Relaxed structures from a DFT study of As on Si's site at the Frank partial of interstitial type in Si (Fd-3m)

They can include metastable forms and reference structures, such as a clean host or a free molecule. Learned potentials proposed many of the starting structures, and made any amorphous part.

The defect in the dipole's cell (AsSi623, charge +1), relaxed in r2SCAN:
624
Lattice="20.0514 -20.3168 -0.0005 20.2121 20.3168 -0.0013 0 0 15.3992" pbc="T T T"
Si 25.359 -12.389 0.02
Si 18.648 -9.757 0.018
Si 14.114 -9.166 0.003
Si 20.897 -9.008 0.039
Si 14.131 -6.773 0.042
Si 25.555 6.789 0.041
Si 18.796 9.02 0.038
Si 25.576 9.181 0.002
Si 21.044 9.77 0.017
Si 14.337 12.399 0.02
Si 25.373 -10.045 0.058
Si 27.658 -9.515 0.102
Si 27.654 -7.131 0.119
Si 20.919 -6.657 0.078
Si 29.919 -6.553 0.13
Si 23.199 -5.969 0.1
Si 16.366 -5.899 0.067
Si 23.237 -3.594 0.139
Si 16.378 -3.519 0.117
Si 11.797 -2.813 0.12
Si 18.656 -2.738 0.128
Si 21.029 2.751 0.127
Si 27.875 2.835 0.12
Si 23.306 3.534 0.117
Si 16.447 3.605 0.139
Si 23.322 5.913 0.066
Si 16.491 5.981 0.099
Si 9.775 6.563 0.131
Si 18.769 6.669 0.078
Si 12.039 7.144 0.119
Si 12.036 9.527 0.102
Si 14.32 10.056 0.058
Si 29.931 -4.152 0.181
Si 25.523 -2.884 0.169
Si 18.705 -0.366 0.191
Si 20.98 0.379 0.191
Si 14.162 2.895 0.167
Si 9.757 4.166 0.176
Si 25.502 -0.464 0.276
Si 14.172 0.473 0.279
Si 11.912 -0.295 0.424
Si 27.755 0.321 0.435
Si 8.302 -1.34 1.472
Si 6.015 -1.136 1.597
Si 33.729 1.144 1.594
Si 31.456 1.385 1.567
Si 19.754 -19.147 1.749
Si 35.86 -1.953 1.737
Si 33.751 -1.115 1.673
Si 5.956 1.125 1.655
Si 3.847 1.957 1.738
Si 37.82 1.982 1.732
Si 22.093 18.348 1.731
Si 19.947 19.159 1.748
Si 17.564 -15.993 1.836
Si 6.387 -4.769 1.84
Si 8.504 -3.636 1.839
Si 31.181 3.68 1.841
Si 33.313 4.788 1.837
Si 22.133 16.007 1.834
Si 24.119 -16.06 1.869
Si 19.759 -15.201 1.854
Si 13.08 -13.203 1.867
Si 26.442 -13.249 1.944
Si 19.755 -12.87 1.897
Si 15.265 -12.23 1.887
Si 21.989 -12.142 1.919
Si 15.271 -9.873 1.925
Si 10.806 -9.576 1.891
Si 17.5 -9.017 1.946
Si 10.854 -7.196 1.887
Si 33.334 -4.732 1.9
Si 35.63 -4.251 1.867
Si 6.363 4.741 1.897
Si 28.834 7.211 1.888
Si 22.192 9.031 1.945
Si 28.885 9.591 1.89
Si 24.419 9.888 1.924
Si 17.706 12.153 1.918
Si 24.43 12.245 1.886
Si 19.94 12.883 1.896
Si 26.613 13.222 1.865
Si 13.251 13.257 1.943
Si 19.939 15.213 1.853
Si 28.738 -10.437 2.031
Si 22.009 -9.807 1.961
Si 24.285 -9.18 1.985
Si 30.999 -7.489 2.041
Si 24.304 -6.816 2.021
Si 17.516 -6.656 1.988
Si 26.585 -6.199 2.047
Si 12.975 -6.033 1.97
Si 19.778 -5.881 2.007
Si 12.965 -3.595 2.035
Si 19.808 -3.518 2.049
Si 15.225 -2.736 2.049
Si 24.458 2.751 2.05
Si 19.877 3.53 2.049
Si 26.715 3.614 2.039
Si 19.911 5.894 2.006
Si 26.711 6.05 1.97
Si 13.105 6.209 2.047
Si 22.172 6.67 1.987
Si 15.385 6.827 2.021
Si 8.693 7.5 2.041
Si 15.408 9.191 1.985
Si 17.683 9.818 1.96
Si 10.953 10.447 2.03
Si 26.617 -3.791 2.084
Si 28.895 -3.146 2.139
Si 22.096 -2.786 2.068
Si 22.12 -0.41 2.123
Si 17.567 0.422 2.124
Si 17.59 2.799 2.067
Si 10.79 3.158 2.136
Si 13.068 3.802 2.082
Si 15.301 -0.341 2.176
Si 24.385 0.355 2.179
Si 28.803 -0.706 2.424
Si 10.877 0.719 2.424
Si 8.828 -0.069 3.335
Si 30.851 0.063 3.357
Si 5.039 -1.928 3.544
Si 32.534 -1.593 3.579
Si 2.885 -1.159 3.646
Si 36.82 1.169 3.647
Si 7.155 1.596 3.575
Si 34.667 1.944 3.557
Si 20.763 -18.342 3.679
Si 36.851 -1.144 3.664
Si 2.849 1.155 3.663
Si 18.936 18.352 3.677
Si 20.833 -16 3.774
Si 23.05 -15.261 3.796
Si 16.468 -15.227 3.766
Si 16.43 -12.905 3.809
Si 23.078 -12.947 3.841
Si 18.644 -12.098 3.826
Si 11.953 -10.233 3.817
Si 9.706 -6.542 3.802
Si 5.184 -4.218 3.756
Si 9.727 -4.152 3.787
Si 32.246 -3.879 3.82
Si 7.445 3.882 3.819
Si 29.955 4.168 3.796
Si 34.51 4.233 3.755
Si 29.984 6.56 3.803
Si 32.12 7.719 3.796
Si 27.738 10.247 3.816
Si 21.051 12.111 3.825
Si 27.784 12.612 3.795
Si 23.263 12.919 3.807
Si 16.615 12.957 3.84
Si 23.228 15.241 3.765
Si 16.647 15.27 3.797
Si 18.863 16.01 3.773
Si 25.357 -12.39 3.87
Si 25.371 -10.047 3.908
Si 18.647 -9.757 3.868
Si 14.114 -9.165 3.853
Si 20.896 -9.009 3.889
Si 14.131 -6.773 3.892
Si 20.919 -6.658 3.928
Si 23.198 -5.97 3.949
Si 16.366 -5.899 3.917
Si 23.322 5.913 3.916
Si 16.491 5.98 3.949
Si 18.77 6.67 3.928
Si 25.556 6.789 3.892
Si 18.796 9.02 3.888
Si 25.577 9.181 3.852
Si 21.044 9.77 3.867
Si 14.32 10.057 3.907
Si 14.336 12.4 3.87
Si 27.655 -9.518 3.952
Si 27.651 -7.135 3.969
Si 29.915 -6.555 3.981
Si 29.933 -4.157 4.027
Si 23.239 -3.594 3.989
Si 16.379 -3.519 3.967
Si 25.524 -2.884 4.018
Si 11.798 -2.813 3.969
Si 18.657 -2.738 3.978
Si 18.706 -0.366 4.041
Si 20.981 0.379 4.041
Si 21.029 2.751 3.978
Si 27.887 2.828 3.97
Si 14.162 2.895 4.017
Si 23.306 3.533 3.968
Si 16.447 3.605 3.989
Si 9.757 4.166 4.026
Si 9.775 6.564 3.981
Si 12.039 7.145 3.968
Si 12.036 9.527 3.952
Si 25.514 -0.463 4.13
Si 14.172 0.473 4.129
Si 11.912 -0.295 4.274
Si 27.772 0.311 4.278
Si 8.303 -1.34 5.322
Si 31.39 1.355 5.334
Si 6.015 -1.136 5.447
Si 33.676 1.144 5.448
Si 33.74 -1.117 5.504
Si 5.956 1.125 5.505
Si 19.752 -19.147 5.599
Si 35.849 -1.949 5.587
Si 3.846 1.957 5.588
Si 37.818 1.981 5.584
Si 22.092 18.348 5.58
Si 19.945 19.158 5.598
Si 24.119 -16.06 5.719
Si 17.562 -15.994 5.685
Si 19.757 -15.202 5.703
Si 13.08 -13.207 5.717
Si 19.754 -12.871 5.747
Si 15.263 -12.231 5.737
Si 10.806 -9.576 5.741
Si 10.854 -7.197 5.737
Si 6.387 -4.77 5.69
Si 33.332 -4.734 5.747
Si 35.627 -4.248 5.717
Si 8.504 -3.636 5.689
Si 31.188 3.652 5.691
Si 6.362 4.741 5.747
Si 33.306 4.783 5.69
Si 28.835 7.211 5.739
Si 28.885 9.59 5.74
Si 24.43 12.245 5.736
Si 19.94 12.883 5.746
Si 26.613 13.221 5.715
Si 19.939 15.214 5.702
Si 22.133 16.007 5.684
Si 26.441 -13.25 5.794
Si 21.988 -12.143 5.769
Si 15.271 -9.874 5.775
Si 22.008 -9.808 5.811
Si 24.284 -9.181 5.835
Si 17.5 -9.018 5.796
Si 17.516 -6.656 5.838
Si 12.975 -6.033 5.82
Si 26.713 6.048 5.82
Si 22.172 6.67 5.837
Si 22.192 9.031 5.795
Si 15.408 9.191 5.834
Si 17.682 9.818 5.81
Si 24.42 9.889 5.774
Si 17.706 12.153 5.768
Si 13.25 13.258 5.794
Si 28.738 -10.438 5.88
Si 30.999 -7.491 5.89
Si 24.304 -6.817 5.871
Si 26.584 -6.2 5.897
Si 19.778 -5.881 5.857
Si 26.62 -3.792 5.932
Si 12.965 -3.595 5.884
Si 19.809 -3.518 5.898
Si 22.096 -2.787 5.917
Si 15.225 -2.736 5.899
Si 24.461 2.75 5.899
Si 17.59 2.799 5.917
Si 19.877 3.53 5.898
Si 26.72 3.612 5.885
Si 13.068 3.802 5.932
Si 19.911 5.894 5.856
Si 13.105 6.209 5.896
Si 15.385 6.828 5.87
Si 8.693 7.499 5.891
Si 10.952 10.446 5.88
Si 28.898 -3.148 5.985
Si 22.12 -0.41 5.973
Si 15.301 -0.341 6.026
Si 17.567 0.422 5.973
Si 24.385 0.355 6.026
Si 10.79 3.158 5.985
Si 28.813 -0.71 6.274
Si 10.877 0.719 6.273
Si 8.828 -0.07 7.185
Si 30.861 0.076 7.192
Si 5.039 -1.928 7.394
Si 32.535 -1.589 7.419
Si 7.156 1.596 7.425
Si 34.654 1.939 7.393
Si 20.762 -18.342 7.529
Si 2.884 -1.159 7.496
Si 36.848 -1.144 7.51
Si 2.848 1.154 7.513
Si 36.809 1.169 7.495
Si 18.934 18.353 7.527
Si 20.832 -16 7.624
Si 23.049 -15.261 7.646
Si 16.466 -15.228 7.616
Si 5.183 -4.217 7.605
Si 9.727 -4.152 7.637
Si 29.961 4.166 7.638
Si 34.51 4.229 7.604
Si 32.12 7.719 7.645
Si 27.784 12.611 7.645
Si 23.228 15.241 7.614
Si 16.647 15.27 7.644
Si 18.863 16.011 7.622
Si 16.43 -12.906 7.658
Si 23.078 -12.948 7.691
Si 25.357 -12.391 7.72
Si 18.643 -12.098 7.676
Si 11.953 -10.233 7.667
Si 18.647 -9.758 7.718
Si 14.114 -9.165 7.703
Si 20.896 -9.009 7.738
Si 14.131 -6.773 7.742
Si 9.706 -6.543 7.652
Si 32.246 -3.874 7.667
Si 7.445 3.882 7.669
Si 29.986 6.556 7.652
Si 25.556 6.789 7.741
Si 18.796 9.02 7.738
Si 25.577 9.18 7.702
Si 21.044 9.771 7.717
Si 27.738 10.246 7.667
Si 21.051 12.111 7.674
Si 14.336 12.399 7.718
Si 23.263 12.919 7.657
Si 16.615 12.957 7.69
Si 25.371 -10.047 7.758
Si 27.655 -9.518 7.802
Si 27.651 -7.136 7.817
Si 20.919 -6.658 7.778
Si 29.915 -6.556 7.83
Si 23.198 -5.97 7.799
Si 16.366 -5.899 7.767
Si 23.239 -3.594 7.838
Si 16.379 -3.519 7.817
Si 11.798 -2.813 7.819
Si 18.657 -2.738 7.827
Si 21.03 2.751 7.827
Si 27.891 2.829 7.817
Si 23.307 3.533 7.816
Si 16.447 3.605 7.839
Si 23.323 5.913 7.766
Si 16.491 5.981 7.799
Si 9.775 6.563 7.831
Si 18.769 6.67 7.778
Si 12.039 7.144 7.818
Si 12.036 9.527 7.801
Si 14.32 10.056 7.757
Si 29.935 -4.159 7.872
Si 25.525 -2.884 7.865
Si 18.706 -0.366 7.891
Si 20.981 0.379 7.891
Si 14.161 2.895 7.866
Si 9.757 4.166 7.876
Si 25.515 -0.463 7.977
Si 14.172 0.473 7.978
Si 11.912 -0.295 8.124
Si 27.773 0.312 8.119
Si 8.302 -1.34 9.172
Si 31.387 1.351 9.181
Si 6.015 -1.136 9.297
Si 33.742 -1.117 9.343
Si 33.674 1.144 9.293
Si 19.75 -19.147 9.449
Si 35.851 -1.949 9.435
Si 5.956 1.125 9.355
Si 3.847 1.957 9.437
Si 37.815 1.981 9.43
Si 22.092 18.348 9.43
Si 19.946 19.159 9.446
Si 17.562 -15.994 9.535
Si 6.387 -4.769 9.539
Si 8.504 -3.636 9.539
Si 31.188 3.649 9.538
Si 33.306 4.783 9.537
Si 22.133 16.007 9.534
Si 24.119 -16.06 9.568
Si 19.757 -15.202 9.553
Si 13.08 -13.208 9.566
Si 26.441 -13.25 9.644
Si 19.754 -12.871 9.597
Si 15.263 -12.231 9.587
Si 21.988 -12.143 9.619
Si 15.271 -9.874 9.625
Si 10.807 -9.577 9.591
Si 17.5 -9.018 9.646
Si 10.854 -7.197 9.587
Si 33.334 -4.736 9.591
Si 35.628 -4.248 9.566
Si 6.363 4.741 9.597
Si 28.837 7.208 9.588
Si 22.192 9.032 9.645
Si 28.885 9.588 9.591
Si 24.419 9.888 9.623
Si 17.706 12.153 9.617
Si 24.43 12.245 9.585
Si 19.939 12.883 9.596
Si 26.613 13.221 9.565
Si 13.251 13.256 9.642
Si 19.939 15.214 9.551
Si 28.738 -10.438 9.73
Si 22.008 -9.808 9.66
Si 24.284 -9.181 9.685
Si 31 -7.491 9.738
Si 24.304 -6.817 9.72
Si 17.516 -6.656 9.688
Si 26.584 -6.201 9.745
Si 12.975 -6.033 9.67
Si 19.778 -5.881 9.706
Si 12.965 -3.596 9.734
Si 19.809 -3.518 9.748
Si 15.225 -2.736 9.749
Si 24.461 2.751 9.748
Si 19.877 3.53 9.747
Si 26.719 3.613 9.729
Si 19.911 5.894 9.706
Si 26.714 6.049 9.669
Si 13.105 6.209 9.746
Si 22.172 6.67 9.686
Si 15.385 6.828 9.721
Si 8.693 7.499 9.741
Si 15.408 9.191 9.684
Si 17.683 9.818 9.66
Si 10.953 10.446 9.73
Si 26.618 -3.793 9.779
Si 28.896 -3.153 9.83
Si 22.097 -2.786 9.766
Si 22.12 -0.41 9.824
Si 17.566 0.422 9.823
Si 17.59 2.799 9.766
Si 10.79 3.158 9.835
Si 13.068 3.802 9.782
Si 15.3 -0.341 9.876
Si 24.386 0.356 9.873
Si 28.808 -0.714 10.114
Si 10.877 0.719 10.123
Si 8.828 -0.069 11.034
Si 30.859 0.055 11.034
Si 5.039 -1.928 11.243
Si 34.658 1.944 11.231
Si 32.538 -1.599 11.257
Si 2.885 -1.159 11.345
Si 36.812 1.17 11.344
Si 7.156 1.596 11.274
Si 20.764 -18.341 11.376
Si 36.852 -1.143 11.356
Si 2.849 1.155 11.361
Si 18.937 18.353 11.376
Si 20.834 -15.999 11.473
Si 23.05 -15.261 11.496
Si 16.468 -15.227 11.466
Si 16.43 -12.905 11.508
Si 23.079 -12.947 11.54
Si 18.643 -12.098 11.526
Si 11.953 -10.234 11.517
Si 9.706 -6.542 11.502
Si 5.183 -4.217 11.455
Si 9.727 -4.152 11.487
Si 32.251 -3.882 11.514
Si 7.445 3.882 11.518
Si 29.965 4.161 11.486
Si 34.51 4.232 11.452
Si 29.988 6.555 11.504
Si 32.121 7.718 11.494
Si 27.737 10.247 11.516
Si 21.051 12.111 11.524
Si 27.784 12.612 11.495
Si 23.263 12.919 11.506
Si 16.616 12.957 11.539
Si 23.228 15.241 11.464
Si 16.648 15.27 11.493
Si 18.863 16.011 11.472
Si 25.358 -12.39 11.569
Si 25.372 -10.046 11.607
Si 18.647 -9.757 11.567
Si 14.114 -9.166 11.553
Si 20.896 -9.008 11.588
Si 14.131 -6.773 11.592
Si 20.919 -6.657 11.628
Si 23.199 -5.968 11.648
Si 16.366 -5.899 11.616
Si 23.322 5.914 11.615
Si 16.491 5.981 11.649
Si 18.769 6.67 11.628
Si 25.556 6.789 11.59
Si 18.796 9.02 11.588
Si 25.576 9.181 11.551
Si 21.044 9.77 11.566
Si 14.32 10.056 11.608
Si 14.337 12.4 11.568
Si 27.656 -9.517 11.652
Si 27.652 -7.134 11.667
Si 29.917 -6.558 11.679
Si 29.938 -4.16 11.715
Si 23.238 -3.593 11.688
Si 16.378 -3.519 11.667
Si 25.526 -2.883 11.713
Si 11.797 -2.813 11.669
Si 18.656 -2.738 11.677
Si 18.705 -0.366 11.74
Si 20.979 0.379 11.739
Si 21.029 2.751 11.676
Si 27.886 2.837 11.665
Si 14.161 2.895 11.716
Si 23.305 3.534 11.665
Si 16.447 3.605 11.689
Si 9.757 4.166 11.726
Si 9.775 6.564 11.681
Si 12.039 7.145 11.668
Si 12.036 9.527 11.651
Si 25.511 -0.463 11.829
Si 14.172 0.473 11.828
Si 11.912 -0.295 11.974
Si 27.771 0.324 11.951
Si 8.302 -1.34 13.022
Si 31.417 1.354 12.996
Si 6.015 -1.136 13.146
Si 33.701 1.147 13.141
Si 33.758 -1.113 13.166
Si 5.956 1.125 13.204
Si 19.755 -19.147 13.297
Si 35.864 -1.951 13.286
Si 3.847 1.957 13.287
Si 37.822 1.982 13.276
Si 22.093 18.348 13.28
Si 19.946 19.159 13.297
Si 24.119 -16.06 13.418
Si 17.565 -15.993 13.383
Si 19.759 -15.201 13.403
Si 13.078 -13.209 13.416
Si 19.756 -12.869 13.446
Si 15.263 -12.233 13.437
Si 10.806 -9.576 13.44
Si 10.854 -7.196 13.437
Si 6.387 -4.769 13.389
Si 33.335 -4.735 13.442
Si 35.63 -4.25 13.416
Si 8.504 -3.636 13.389
Si 31.181 3.649 13.399
Si 6.363 4.741 13.447
Si 33.307 4.779 13.388
Si 28.835 7.21 13.436
Si 28.885 9.59 13.44
Si 24.43 12.245 13.435
Si 19.94 12.883 13.445
Si 26.613 13.222 13.415
Si 19.939 15.214 13.401
Si 22.133 16.007 13.383
Si 26.442 -13.249 13.493
Si 21.991 -12.141 13.468
Si 15.27 -9.875 13.475
Si 22.011 -9.805 13.51
Si 24.288 -9.177 13.534
Si 17.499 -9.019 13.496
Si 17.515 -6.657 13.537
Si 12.975 -6.033 13.52
Si 26.712 6.05 13.518
Si 22.172 6.67 13.536
Si 22.191 9.031 13.495
Si 15.408 9.191 13.534
Si 17.683 9.818 13.51
Si 24.419 9.888 13.473
Si 17.706 12.153 13.467
Si 13.252 13.256 13.494
Si 28.739 -10.437 13.58
Si 31 -7.49 13.589
Si 24.308 -6.811 13.57
Si 26.591 -6.195 13.596
Si 19.778 -5.882 13.556
Si 26.619 -3.781 13.631
Si 12.965 -3.595 13.584
Si 19.808 -3.518 13.598
Si 22.095 -2.786 13.616
Si 15.225 -2.736 13.599
Si 17.59 2.799 13.616
Si 24.457 2.751 13.597
Si 19.877 3.53 13.598
Si 26.715 3.613 13.58
Si 13.068 3.802 13.632
Si 19.911 5.894 13.556
Si 13.105 6.209 13.596
Si 15.385 6.827 13.57
Si 8.693 7.5 13.591
Si 10.953 10.446 13.58
Si 28.912 -3.155 13.679
Si 22.116 -0.41 13.671
Si 15.3 -0.341 13.726
Si 17.566 0.422 13.673
Si 24.381 0.356 13.723
Si 10.79 3.158 13.685
Si 28.755 -0.712 13.973
Si 10.877 0.719 13.973
Si 8.828 -0.069 14.884
As 30.885 0.07 14.914
Si 5.039 -1.928 15.093
Si 32.626 -1.614 15.109
Si 7.155 1.596 15.124
Si 34.673 1.95 15.084
Si 20.764 -18.341 15.227
Si 2.885 -1.158 15.196
Si 36.852 -1.142 15.211
Si 2.849 1.155 15.212
Si 36.824 1.171 15.192
Si 18.937 18.353 15.227
Si 20.834 -15.999 15.323
Si 23.05 -15.26 15.345
Si 16.473 -15.225 15.315
Si 5.183 -4.217 15.305
Si 9.727 -4.152 15.337
Si 29.947 4.163 15.337
Si 34.515 4.236 15.302
Si 32.12 7.718 15.344
Si 27.783 12.612 15.344
Si 23.228 15.24 15.314
Si 16.648 15.27 15.345
Si 18.864 16.01 15.322
Si 16.432 -12.904 15.357
Si 23.079 -12.946 15.39
Si 18.645 -12.097 15.375
Si 11.952 -10.233 15.366
Si 9.706 -6.542 15.352
Si 32.244 -3.885 15.367
Si 7.445 3.882 15.368
Si 29.982 6.558 15.352
Si 27.737 10.247 15.365
Si 21.051 12.111 15.374
Si 23.263 12.919 15.356
Si 16.616 12.956 15.389
